Relaxed structures from a DFT study of interstitial W in Al2O3 (R-3c)

They can include metastable forms, forms that only their symmetry keeps from distorting, and reference structures, such as a clean host or a free molecule. Many lattices were held, and may come from another functional. Learned potentials proposed many of the starting structures, and made any amorphous part.

A supercell with the defect (76 Al, 114 O and 1 W atoms), relaxed in r2SCAN:
191
Lattice="4.7596 10.9917 -4.3321 7.1393 -9.6178 -4.3321 -11.8989 -1.374 -4.3321" pbc="T T T"
Al 0 0.001 -10.754
Al 0.004 -2.796 -10.595
Al -2.424 1.395 -10.595
Al 2.42 1.402 -10.595
O -3.101 -5.374 -9.748
O -0.921 -4.132 -9.735
O -3.112 -2.854 -9.747
O 1.653 -2.875 -9.731
O -0.719 -1.29 -9.695
O 4.028 -1.268 -9.748
O -3.317 0.006 -9.73
O 1.477 0.022 -9.695
O 6.205 0.001 -9.748
O -0.758 1.269 -9.695
O 4.039 1.268 -9.735
O -3.117 2.864 -9.735
O 1.663 2.87 -9.73
O -0.915 4.123 -9.747
O -3.103 5.373 -9.748
Al -4.752 -5.457 -8.906
Al 0.005 -5.499 -8.902
Al -2.4 -1.378 -8.898
Al 2.394 -1.389 -8.898
Al 7.102 -1.387 -8.906
Al -4.765 2.745 -8.902
Al 0.006 2.768 -8.898
Al 4.76 2.754 -8.902
Al -2.35 6.844 -8.906
Al -4.788 -8.18 -8.419
Al -2.373 -4.12 -8.423
Al 2.38 -4.129 -8.425
Al 9.478 -0.057 -8.419
Al -4.766 0.003 -8.425
Al 4.755 0.005 -8.423
Al -2.382 4.115 -8.423
Al 2.386 4.126 -8.425
Al -4.69 8.237 -8.419
Al 0 0 -8.282
O -6.432 -8.341 -7.554
O -1.579 -8.314 -7.574
O -4.025 -6.716 -7.583
O 0.744 -6.746 -7.58
O -6.217 -5.482 -7.575
O -1.452 -5.489 -7.578
O 3.301 -5.491 -7.579
O -4.025 -4.216 -7.587
O 0.73 -4.233 -7.58
O 5.483 -4.226 -7.588
O -6.402 -2.635 -7.588
O -1.655 -2.635 -7.578
O 3.108 -2.64 -7.579
O 7.856 -2.643 -7.575
O -3.84 -1.371 -7.579
O 0.926 -1.383 -7.557
O 5.664 -1.378 -7.587
O 10.439 -1.4 -7.554
O -6.406 -0.113 -7.579
O -1.661 -0.111 -7.557
O 3.11 -0.116 -7.579
O 7.83 -0.128 -7.583
O -4.031 1.484 -7.58
O 0.735 1.494 -7.557
O 5.48 1.487 -7.578
O -6.214 2.729 -7.58
O 3.301 2.749 -7.58
O -1.455 2.752 -7.578
O 7.99 2.789 -7.574
O -4.028 4.002 -7.578
O 0.732 4.011 -7.579
O 5.47 4.017 -7.581
O -6.411 5.524 -7.574
O -1.639 5.594 -7.587
O 3.105 5.604 -7.579
O -3.804 6.845 -7.584
O 0.919 6.862 -7.588
O -6.289 7.922 -7.551
O -1.639 8.125 -7.575
O -4.007 9.741 -7.554
O -3.717 -9.407 -7.55
O 10.006 1.484 -7.55
Al -7.142 -6.855 -6.735
Al -2.372 -6.861 -6.743
Al 2.383 -6.862 -6.734
Al -0.005 -2.768 -6.74
Al 9.508 -2.758 -6.735
Al -4.761 -2.748 -6.74
Al 4.761 -2.749 -6.74
Al -7.134 1.368 -6.734
Al -2.395 1.389 -6.74
Al 2.4 1.38 -6.74
Al 7.128 1.376 -6.743
Al -4.756 5.485 -6.743
Al 0 5.498 -6.74
Al 4.752 5.494 -6.734
Al -2.366 9.613 -6.735
Al 2.366 -9.613 -6.261
Al -4.752 -5.494 -6.262
Al 0 -5.498 -6.256
Al 4.756 -5.485 -6.253
Al -7.128 -1.376 -6.253
Al -2.4 -1.379 -6.256
Al 2.395 -1.388 -6.256
Al 7.134 -1.368 -6.262
Al -4.761 2.749 -6.256
Al 4.761 2.749 -6.256
Al -9.508 2.758 -6.261
Al 0.005 2.768 -6.256
Al -2.383 6.862 -6.262
Al 2.372 6.861 -6.253
Al 7.143 6.855 -6.261
O 4.007 -9.741 -5.442
O 1.639 -8.125 -5.421
O 6.289 -7.923 -5.446
O -0.918 -6.862 -5.408
O 3.804 -6.845 -5.413
O -3.105 -5.604 -5.417
O 1.639 -5.594 -5.41
O 6.411 -5.525 -5.422
O -5.47 -4.017 -5.416
O -0.732 -4.011 -5.417
O 4.028 -4.002 -5.418
O -7.99 -2.79 -5.423
O 1.455 -2.751 -5.418
O -3.301 -2.749 -5.416
O 6.214 -2.729 -5.416
O -10.006 -1.485 -5.446
O -5.48 -1.487 -5.418
O -0.735 -1.493 -5.439
O 4.031 -1.484 -5.417
O -7.83 0.128 -5.413
O -3.11 0.116 -5.418
O 1.661 0.111 -5.439
O 6.406 0.113 -5.417
O -10.439 1.4 -5.442
O -5.664 1.378 -5.41
O -0.926 1.383 -5.439
O 3.84 1.372 -5.417
O -7.856 2.643 -5.422
O -3.108 2.64 -5.417
O 1.655 2.636 -5.418
O 6.402 2.635 -5.408
O -5.483 4.226 -5.408
O -0.73 4.234 -5.416
O 4.025 4.216 -5.41
O -3.301 5.491 -5.417
O 1.452 5.489 -5.419
O 6.217 5.482 -5.422
O -0.744 6.746 -5.416
O 4.025 6.716 -5.413
O 1.579 8.315 -5.422
O 6.432 8.34 -5.443
O 3.717 9.407 -5.445
Al 0 0 -4.714
Al 4.691 -8.237 -4.577
Al -2.386 -4.125 -4.571
Al 2.382 -4.115 -4.573
Al -4.755 -0.005 -4.573
Al 4.766 -0.003 -4.571
Al -9.478 0.057 -4.577
Al -2.38 4.129 -4.571
Al 2.373 4.12 -4.573
Al 4.788 8.179 -4.577
Al 2.35 -6.844 -4.09
Al -4.76 -2.754 -4.094
Al -0.006 -2.768 -4.098
Al 4.765 -2.745 -4.094
Al -7.102 1.387 -4.09
Al -2.394 1.389 -4.098
Al 2.4 1.378 -4.098
Al -0.005 5.499 -4.095
Al 4.752 5.457 -4.09
O -1.663 -2.869 -3.266
O 3.117 -2.864 -3.262
O -4.039 -1.268 -3.261
O 0.757 -1.268 -3.301
O -1.477 -0.022 -3.301
O 3.316 -0.006 -3.266
O 0.72 1.29 -3.301
O -1.653 2.875 -3.266
O 0.921 4.132 -3.261
O 3.103 -5.373 -3.248
O 0.916 -4.123 -3.249
O -6.204 -0.001 -3.248
O -4.028 1.268 -3.249
O 3.113 2.854 -3.249
O 3.101 5.374 -3.248
Al -2.42 -1.402 -2.401
Al 2.424 -1.395 -2.402
Al -0.004 2.797 -2.402
Al 0 0.001 -2.242
W 0 0 0
